Relaxed structures from a DFT study of F on O's site in amorphous In-Zn oxide (In:Zn = 1:2)

They can include metastable forms and reference structures, such as a clean host or a free molecule. Learned potentials proposed many of the starting structures, and made any amorphous part.

A periodic cell (FIn24O83Zn48, charge +1), relaxed in r2SCAN:
156
Lattice="12.5277 0 0 0 12.5277 0 0 0 12.5277" pbc="T T T"
Zn 10.7 7.664 0.015
In 5.338 1.026 0.187
Zn 10.257 2.451 0.152
O 1.974 6.655 0.315
O 10.793 11.761 0.328
O 5.572 3.258 0.5
Zn 4.603 7.762 0.466
O 6.586 8.468 0.528
O 9.164 6.606 0.551
O 1.34 12.433 0.698
O 7.369 1.124 0.808
O 9.023 3.809 0.99
O 11.519 9.063 1.007
In 2.892 2.809 1.147
O 7.956 10.887 1.116
Zn 5.14 5.117 1.348
Zn 12.16 0.242 1.431
O 11.098 1.794 1.811
In 7.226 3.101 1.841
In 0.98 9.488 1.806
O 0.049 5.244 1.908
O 3.065 10.302 1.868
Zn 10.453 10.552 1.943
O 4.046 1.113 1.955
Zn 12.262 3.332 1.981
Zn 2.678 12.226 2.039
Zn 8.751 5.621 2.173
Zn 7.602 9.176 2.158
O 3.545 4.491 2.293
O 4.233 7.29 2.305
O 1.361 2.321 2.444
O 6.797 5.315 2.376
In 2.166 6.171 2.364
In 7.899 0.047 2.524
O 12.357 11.081 2.669
O 9.321 9.462 3.101
O 1.822 8.141 3.17
Zn 3.715 8.959 3.241
O 8.415 2.087 3.347
O 6.088 12.165 3.31
Zn 5.801 6.747 3.394
O 9.739 12.186 3.41
O 6.634 8.44 3.631
O 5.911 2.924 3.705
O 9.757 5.949 3.732
In 4.734 1.175 3.935
Zn 10.146 7.948 3.867
In 10.418 1.707 4.002
In 11.875 5.55 3.974
F 2.366 12.504 4.011
O 11.78 3.376 4.065
Zn 4.429 4.175 4.054
O 1.569 5.188 4.296
In 1.347 2.985 4.392
O 11.911 7.591 4.426
Zn 9.187 10.777 4.638
Zn 5.828 10.918 4.719
In 12.26 11.382 4.684
O 3.417 2.677 4.935
O 4.302 9.705 4.943
O 4.581 5.907 4.969
Zn 1.012 8.375 4.981
In 7.594 2.961 5.087
Zn 7.468 8.689 5.307
O 11.627 0.646 5.438
O 1.229 10.235 5.401
O 7.461 4.992 5.598
O 9.194 7.941 5.646
O 4.678 12.432 5.593
O 7.535 10.692 5.692
Zn 2.644 5.803 5.813
In 2.942 11.302 5.765
O 9.598 2.764 5.873
O 10.673 10.529 5.873
In 9.278 5.882 5.993
O 11.275 5.326 6.113
O 0.858 2.782 6.446
Zn 11.463 3.397 6.457
O 1.569 7.279 6.55
In 5.923 6.028 6.553
O 6.906 1.82 6.651
O 6.438 8.043 6.833
Zn 4.726 8.952 6.804
Zn 10.193 8.956 6.929
In 2.905 2.604 7.016
Zn 10.875 12.153 7.022
Zn 12.387 6.543 7.146
Zn 5.475 0.577 7.186
O 2.259 0.422 7.258
O 2.979 4.723 7.405
O 3.297 10.046 7.49
Zn 9.165 2.023 7.671
In 7.819 11.285 7.751
O 9.323 0.115 7.992
O 4.593 2.083 8.116
Zn 6.304 3.081 8.052
O 8.82 6.42 8.093
O 11.486 8.129 8.114
Zn 2.362 8.189 8.062
O 12.513 11.676 8.112
In 0.469 1.325 8.205
O 4.217 7.464 8.229
O 11.194 2.442 8.273
O 6.048 4.996 8.297
O 8.83 9.565 8.271
O 5.899 11.612 8.348
Zn 7.666 7.981 8.461
In 2.074 11.249 8.659
O 12.231 5.332 8.752
Zn 1.54 4.828 8.89
Zn 4.136 5.504 8.863
Zn 12.091 9.842 8.876
O 8.024 2.931 9.022
O 1.81 2.813 9.226
Zn 8.085 4.941 9.188
O 1.4 9.276 9.379
In 10.771 6.773 9.612
Zn 11.21 3.763 9.682
O 2.377 6.302 9.947
Zn 4.785 8.135 9.929
In 3.789 2.172 10.039
Zn 5.155 12.025 10.048
O 3.16 12.303 10.043
O 9.857 4.999 10.197
O 6.669 8.414 10.154
Zn 9.322 9.893 10.166
O 4.236 4.17 10.314
O 11.106 10.686 10.327
Zn 7.819 1.611 10.434
O 0.315 0.888 10.459
O 5.909 1.284 10.635
Zn 11.066 0.127 10.651
O 9.506 8.077 10.849
O 8.033 11.227 10.774
Zn 0.787 2.712 11.093
O 7.42 5.287 11.058
In 1.584 7.928 11.149
O 9.539 1.242 11.264
O 12.12 6.931 11.348
Zn 5.795 4.402 11.386
Zn 1.928 0.198 11.494
O 3.79 8.687 11.456
Zn 3.06 5.357 11.598
O 11.649 3.563 11.686
In 7.654 7.256 11.669
O 3.346 1.61 11.976
Zn 9.218 4.862 11.96
In 6.693 10.242 11.979
Zn 11.952 10.327 12.024
O 4.984 11.426 12.002
O 1.788 3.936 12.225
O 4.861 6.017 12.202
O 1.32 9.777 12.216
Zn 8.909 12.166 12.318
Zn 0.263 5.352 12.442
Zn 3.313 10.337 12.413

A periodic cell (FIn24O83Zn48, charge +1), relaxed in HSE06:
156
Lattice="12.5277 0 0 0 12.5277 0 0 0 12.5277" pbc="T T T"
Zn 10.698 7.668 0.016
Zn 10.266 2.467 0.149
In 5.334 1.053 0.188
O 1.964 6.651 0.323
O 10.799 11.764 0.332
O 5.606 3.263 0.489
O 9.147 6.624 0.541
Zn 4.625 7.751 0.472
O 6.606 8.48 0.509
O 1.35 12.453 0.701
O 7.353 1.116 0.827
O 9.01 3.814 0.962
O 11.519 9.064 1.011
In 2.876 2.803 1.155
O 7.965 10.897 1.17
Zn 12.163 0.238 1.431
Zn 5.141 5.087 1.354
O 11.106 1.8 1.811
In 7.237 3.1 1.837
In 0.975 9.498 1.796
O 0.055 5.243 1.928
O 3.049 10.306 1.864
Zn 10.455 10.555 1.948
O 4.048 1.128 1.955
Zn 12.274 3.329 2.008
Zn 2.679 12.233 2.046
Zn 8.75 5.621 2.162
Zn 7.631 9.157 2.171
O 3.538 4.482 2.291
O 4.22 7.294 2.312
O 6.796 5.303 2.38
In 2.168 6.169 2.361
In 7.884 0.063 2.544
O 1.373 2.329 2.468
O 12.356 11.074 2.675
O 1.792 8.137 3.148
O 9.348 9.449 3.112
Zn 3.689 8.965 3.234
O 8.425 2.101 3.336
O 6.083 12.184 3.324
Zn 5.791 6.745 3.384
O 9.716 12.197 3.413
O 6.642 8.426 3.621
O 5.918 2.91 3.701
O 9.781 5.951 3.711
In 4.733 1.182 3.935
Zn 10.175 7.94 3.884
In 10.422 1.697 3.994
Zn 4.431 4.16 4.05
In 11.882 5.538 3.984
F 2.365 12.498 4.014
O 11.789 3.366 4.078
O 1.579 5.186 4.296
In 1.358 2.996 4.404
O 11.915 7.553 4.51
Zn 9.203 10.77 4.635
Zn 5.813 10.926 4.718
In 12.268 11.374 4.682
O 3.419 2.673 4.947
O 4.293 9.703 4.939
O 4.598 5.884 4.977
Zn 1.025 8.372 4.983
In 7.604 2.941 5.077
Zn 7.462 8.682 5.303
O 11.628 0.628 5.41
O 1.241 10.242 5.376
O 7.502 4.967 5.563
O 9.189 7.935 5.642
O 4.659 12.437 5.586
O 7.532 10.684 5.672
Zn 2.652 5.8 5.821
In 2.942 11.299 5.772
O 9.598 2.715 5.858
O 10.688 10.522 5.87
In 9.291 5.884 5.974
O 11.262 5.295 6.111
O 0.871 2.759 6.445
Zn 11.464 3.363 6.44
In 5.982 5.995 6.512
O 6.872 1.831 6.624
O 1.572 7.273 6.558
O 6.412 8.011 6.8
Zn 4.686 8.908 6.786
Zn 10.176 8.952 6.931
In 2.902 2.597 7.02
Zn 10.891 12.15 7.012
Zn 12.361 6.552 7.119
Zn 5.454 0.581 7.183
O 2.261 0.421 7.283
O 2.961 4.708 7.409
O 3.285 10.053 7.483
Zn 9.175 2.009 7.668
In 7.812 11.281 7.711
O 9.312 0.097 7.952
Zn 6.3 3.069 8.042
O 8.781 6.397 8.04
O 4.573 2.081 8.132
O 11.47 8.132 8.123
Zn 2.345 8.175 8.088
O 12.522 11.688 8.126
In 0.487 1.326 8.231
O 11.211 2.43 8.272
O 6.032 4.981 8.251
O 4.201 7.482 8.251
O 8.802 9.57 8.259
Zn 7.652 7.966 8.427
O 5.93 11.649 8.359
O 12.232 5.351 8.747
In 2.079 11.243 8.662
Zn 4.143 5.512 8.829
Zn 1.539 4.841 8.887
Zn 12.096 9.846 8.892
O 8.026 2.926 9.007
O 1.811 2.816 9.244
Zn 8.088 4.944 9.173
O 1.397 9.28 9.393
In 10.807 6.78 9.631
Zn 11.204 3.783 9.662
Zn 4.794 8.155 9.943
In 3.792 2.211 10.05
O 2.362 6.315 9.957
O 6.677 8.374 10.118
Zn 5.153 12.049 10.055
O 3.153 12.257 10.066
O 9.857 5.026 10.181
Zn 9.299 9.894 10.152
O 4.244 4.195 10.301
O 11.09 10.687 10.329
Zn 7.819 1.623 10.432
O 0.31 0.898 10.467
O 5.905 1.303 10.647
Zn 11.065 0.127 10.656
O 9.525 8.079 10.835
O 8.028 11.203 10.836
O 7.416 5.323 11.034
Zn 0.781 2.728 11.097
In 1.591 7.928 11.167
O 9.534 1.243 11.272
Zn 5.798 4.432 11.386
O 12.127 6.939 11.36
Zn 1.924 0.222 11.49
O 3.792 8.686 11.474
Zn 3.057 5.363 11.593
In 7.672 7.289 11.635
O 11.647 3.579 11.67
Zn 9.194 4.893 11.944
O 3.352 1.631 11.97
Zn 11.938 10.32 12.024
O 4.987 11.448 12.026
In 6.691 10.298 12.073
O 1.795 3.933 12.24
O 4.848 6.005 12.226
O 1.31 9.769 12.221
Zn 8.92 12.173 12.337
Zn 3.311 10.336 12.413
Zn 0.274 5.355 12.457

A periodic cell (FIn24O83Zn48, charge -1), relaxed in r2SCAN:
156
Lattice="12.5277 0 0 0 12.5277 0 0 0 12.5277" pbc="T T T"
In 5.37 1.06 0.135
Zn 10.27 2.444 0.139
O 1.901 6.675 0.342
O 10.757 11.745 0.431
O 5.614 3.248 0.491
Zn 4.577 7.798 0.473
O 6.575 8.482 0.532
O 9.134 6.612 0.558
O 1.307 0.204 0.711
O 7.398 1.111 0.836
O 9.017 3.801 1.016
O 11.485 9.049 0.972
In 2.822 2.714 1.152
O 8.068 10.845 1.171
Zn 5.113 5.057 1.389
Zn 12.101 0.244 1.453
In 0.956 9.439 1.71
O 3.021 10.267 1.714
O 4.038 1.037 1.849
O 11.06 1.821 1.852
In 7.242 3.068 1.899
O 0.063 5.209 1.947
Zn 10.417 10.496 1.925
Zn 2.634 12.15 1.932
Zn 12.286 3.294 2.091
Zn 8.723 5.616 2.194
Zn 7.617 9.162 2.193
O 3.531 4.41 2.334
O 4.187 7.305 2.303
O 6.765 5.27 2.43
In 2.177 6.142 2.375
In 7.958 0.02 2.525
O 1.396 2.325 2.591
O 12.392 11.061 2.622
O 1.768 8.142 3.141
O 9.348 9.441 3.144
Zn 3.644 8.999 3.185
O 6.135 11.957 3.229
Zn 5.739 6.758 3.4
O 8.348 2.04 3.467
O 9.772 12.186 3.49
O 5.825 2.722 3.618
O 6.63 8.422 3.628
O 9.813 5.977 3.688
In 4.782 0.928 3.78
Zn 10.184 7.939 3.899
F 2.603 12.469 3.937
In 11.894 5.539 4.005
In 10.388 1.733 4.082
O 11.825 3.355 4.149
Zn 4.506 4.072 4.081
O 1.568 5.229 4.32
In 1.427 3.017 4.531
O 11.912 7.569 4.571
In 12.185 11.356 4.625
Zn 9.148 10.748 4.658
Zn 5.836 10.803 4.726
O 4.566 5.889 4.879
O 4.256 9.673 4.916
Zn 1.025 8.418 4.974
In 7.439 2.749 5.302
Zn 7.423 8.589 5.345
O 1.224 10.289 5.336
O 11.7 0.649 5.434
O 7.645 4.893 5.491
O 4.719 12.431 5.583
O 9.19 7.937 5.652
O 7.516 10.6 5.694
Zn 2.687 5.87 5.796
In 2.953 11.298 5.817
O 9.591 2.68 5.938
O 10.644 10.568 5.906
In 9.32 5.886 6.012
O 11.287 5.285 6.131
O 5.543 3.453 6.21
In 5.966 5.658 6.437
Zn 11.471 3.357 6.519
O 1.569 7.298 6.538
O 0.907 2.857 6.58
In 3.398 2.87 6.592
O 7.31 1.069 6.732
O 6.351 7.795 6.75
Zn 4.681 8.803 6.773
Zn 10.096 9.004 6.966
Zn 10.991 12.201 7.022
Zn 12.359 6.585 7.111
Zn 5.449 0.53 7.251
O 2.356 0.27 7.372
O 3.055 4.823 7.427
O 3.277 9.973 7.466
In 7.836 11.53 7.642
Zn 9.169 1.926 7.713
Zn 6.172 3.148 8.113
O 8.871 6.466 8.115
O 11.426 8.142 8.088
Zn 2.322 8.15 8.096
In 0.695 1.42 8.168
O 4.528 2.009 8.167
O 8.67 9.649 8.2
O 12.513 11.669 8.172
O 9.584 0.062 8.299
O 11.245 2.381 8.337
O 4.169 7.55 8.329
O 6.129 5.149 8.429
Zn 7.567 7.974 8.364
O 5.901 11.566 8.421
O 12.224 5.356 8.735
In 2.045 11.141 8.699
Zn 1.552 4.84 8.836
O 7.931 2.934 8.921
Zn 4.196 5.645 8.894
Zn 12.019 9.839 8.884
Zn 8.052 4.977 9.19
O 1.78 2.911 9.376
O 1.302 9.193 9.372
In 10.719 6.757 9.576
Zn 11.229 3.773 9.671
Zn 10.902 0.218 9.988
In 3.749 2.338 10.038
O 2.329 6.297 9.979
Zn 4.795 8.259 9.97
O 6.681 8.401 10.122
Zn 9.219 9.893 10.073
Zn 5.123 12.01 10.086
O 9.827 4.955 10.189
O 4.273 4.278 10.315
O 10.995 10.717 10.287
O 0.263 0.896 10.373
Zn 7.794 1.658 10.407
O 3.086 11.727 10.373
O 5.893 1.321 10.597
O 9.493 8.096 10.825
O 8.04 11.257 10.823
Zn 0.736 2.716 11.108
O 7.432 5.307 11.101
O 9.543 1.312 11.174
In 1.514 7.922 11.15
O 12.071 6.891 11.34
Zn 1.796 0.229 11.434
Zn 5.802 4.457 11.432
O 3.734 8.688 11.477
Zn 3.021 5.377 11.623
O 11.64 3.605 11.717
In 7.651 7.291 11.653
O 3.335 1.575 11.883
Zn 9.209 4.861 11.977
Zn 11.853 10.414 11.972
O 1.21 9.836 12.145
In 6.754 10.311 12.093
Zn 3.244 10.464 12.139
O 5.076 11.478 12.061
Zn 9.035 12.207 12.223
O 1.793 3.92 12.279
O 4.812 6.012 12.285
Zn 0.221 5.329 12.474
Zn 10.668 7.662 12.508

A periodic cell (FIn24O83Zn48, charge -1), relaxed in HSE06:
156
Lattice="12.5277 0 0 0 12.5277 0 0 0 12.5277" pbc="T T T"
In 5.357 1.097 0.132
Zn 10.271 2.452 0.139
O 1.889 6.669 0.343
O 10.781 11.731 0.444
O 5.634 3.266 0.481
Zn 4.593 7.791 0.478
O 6.59 8.505 0.511
O 9.115 6.634 0.555
O 1.325 0.251 0.716
O 7.355 1.125 0.869
O 8.999 3.802 0.998
O 11.488 9.04 0.979
In 2.793 2.703 1.158
O 8.081 10.86 1.221
Zn 5.106 5.039 1.388
Zn 12.113 0.245 1.453
In 0.95 9.441 1.708
O 3.003 10.276 1.714
O 4.033 1.058 1.848
O 11.066 1.822 1.85
In 7.237 3.073 1.901
Zn 10.433 10.497 1.942
Zn 2.633 12.158 1.941
O 0.064 5.209 1.958
Zn 12.293 3.29 2.114
Zn 8.718 5.614 2.186
Zn 7.65 9.143 2.203
O 3.512 4.411 2.317
O 4.174 7.312 2.309
O 6.758 5.26 2.432
In 2.164 6.141 2.367
In 7.945 0.043 2.533
O 1.407 2.337 2.627
O 12.399 11.058 2.632
O 1.748 8.138 3.125
Zn 3.624 9.007 3.186
O 9.373 9.432 3.154
O 6.131 11.977 3.238
Zn 5.727 6.757 3.397
O 8.348 2.062 3.467
O 9.744 12.203 3.488
O 5.816 2.719 3.62
O 6.644 8.404 3.617
O 9.825 5.976 3.673
In 4.782 0.935 3.773
Zn 10.199 7.927 3.916
F 2.607 12.475 3.944
In 11.89 5.528 4.009
In 10.385 1.727 4.077
O 11.816 3.352 4.147
Zn 4.484 4.068 4.053
O 1.566 5.228 4.316
In 1.416 3.03 4.555
O 11.917 7.541 4.613
In 12.208 11.352 4.628
Zn 9.166 10.749 4.655
Zn 5.83 10.828 4.733
O 4.577 5.867 4.885
O 4.26 9.68 4.919
Zn 1.029 8.413 4.975
In 7.45 2.744 5.298
Zn 7.418 8.588 5.339
O 1.245 10.292 5.313
O 11.692 0.63 5.407
O 7.674 4.879 5.49
O 4.702 12.449 5.579
O 9.183 7.927 5.653
O 7.519 10.599 5.681
Zn 2.685 5.868 5.795
In 2.957 11.3 5.834
O 9.594 2.648 5.934
O 10.665 10.556 5.892
In 9.326 5.888 6.009
O 11.273 5.267 6.126
O 5.588 3.442 6.223
In 5.994 5.637 6.415
Zn 11.458 3.336 6.523
O 1.57 7.295 6.543
O 0.885 2.836 6.572
In 3.454 2.903 6.566
O 7.313 1.063 6.716
O 6.339 7.772 6.723
Zn 4.664 8.786 6.767
Zn 10.087 9.002 6.962
Zn 11.001 12.19 7.011
Zn 12.338 6.593 7.089
Zn 5.454 0.543 7.247
O 2.337 0.24 7.393
O 3.054 4.819 7.423
O 3.264 9.977 7.47
In 7.828 11.522 7.621
Zn 9.152 1.905 7.704
Zn 6.179 3.152 8.125
O 8.88 6.45 8.096
Zn 2.314 8.147 8.108
O 11.411 8.142 8.095
In 0.719 1.432 8.173
O 4.516 2.02 8.167
O 8.654 9.65 8.184
O 12.5 11.668 8.195
O 9.571 0.042 8.271
O 4.162 7.561 8.335
Zn 7.563 7.948 8.333
O 11.255 2.353 8.357
O 6.133 5.152 8.405
O 5.918 11.594 8.428
O 12.218 5.363 8.725
In 2.036 11.132 8.711
Zn 1.549 4.852 8.836
O 7.938 2.927 8.926
Zn 4.205 5.651 8.869
Zn 12.014 9.833 8.903
Zn 8.056 4.982 9.188
O 1.778 2.924 9.381
O 1.298 9.193 9.386
In 10.727 6.75 9.575
Zn 11.22 3.777 9.664
Zn 10.932 0.215 9.948
In 3.742 2.373 10.031
O 2.318 6.306 9.984
Zn 4.804 8.264 9.977
O 6.686 8.341 10.075
Zn 9.194 9.882 10.058
Zn 5.125 12.027 10.096
O 9.828 4.965 10.192
O 4.282 4.296 10.303
O 10.975 10.714 10.296
O 0.292 0.895 10.364
Zn 7.8 1.659 10.415
O 3.082 11.703 10.38
O 5.895 1.331 10.605
O 9.507 8.09 10.813
O 8.025 11.212 10.872
Zn 0.738 2.716 11.111
O 7.426 5.345 11.087
O 9.544 1.292 11.181
In 1.51 7.913 11.158
O 12.071 6.89 11.339
Zn 1.816 0.238 11.435
Zn 5.803 4.487 11.431
O 3.739 8.681 11.484
Zn 3.017 5.381 11.62
In 7.663 7.326 11.627
O 11.643 3.601 11.709
O 3.341 1.6 11.866
Zn 9.18 4.89 11.975
Zn 11.844 10.393 11.972
Zn 3.24 10.449 12.134
O 5.067 11.508 12.079
O 1.203 9.818 12.153
In 6.741 10.381 12.2
Zn 9.091 12.168 12.193
O 1.798 3.913 12.288
O 4.798 6.008 12.298
Zn 0.223 5.323 12.479
Zn 10.668 7.658 12.504
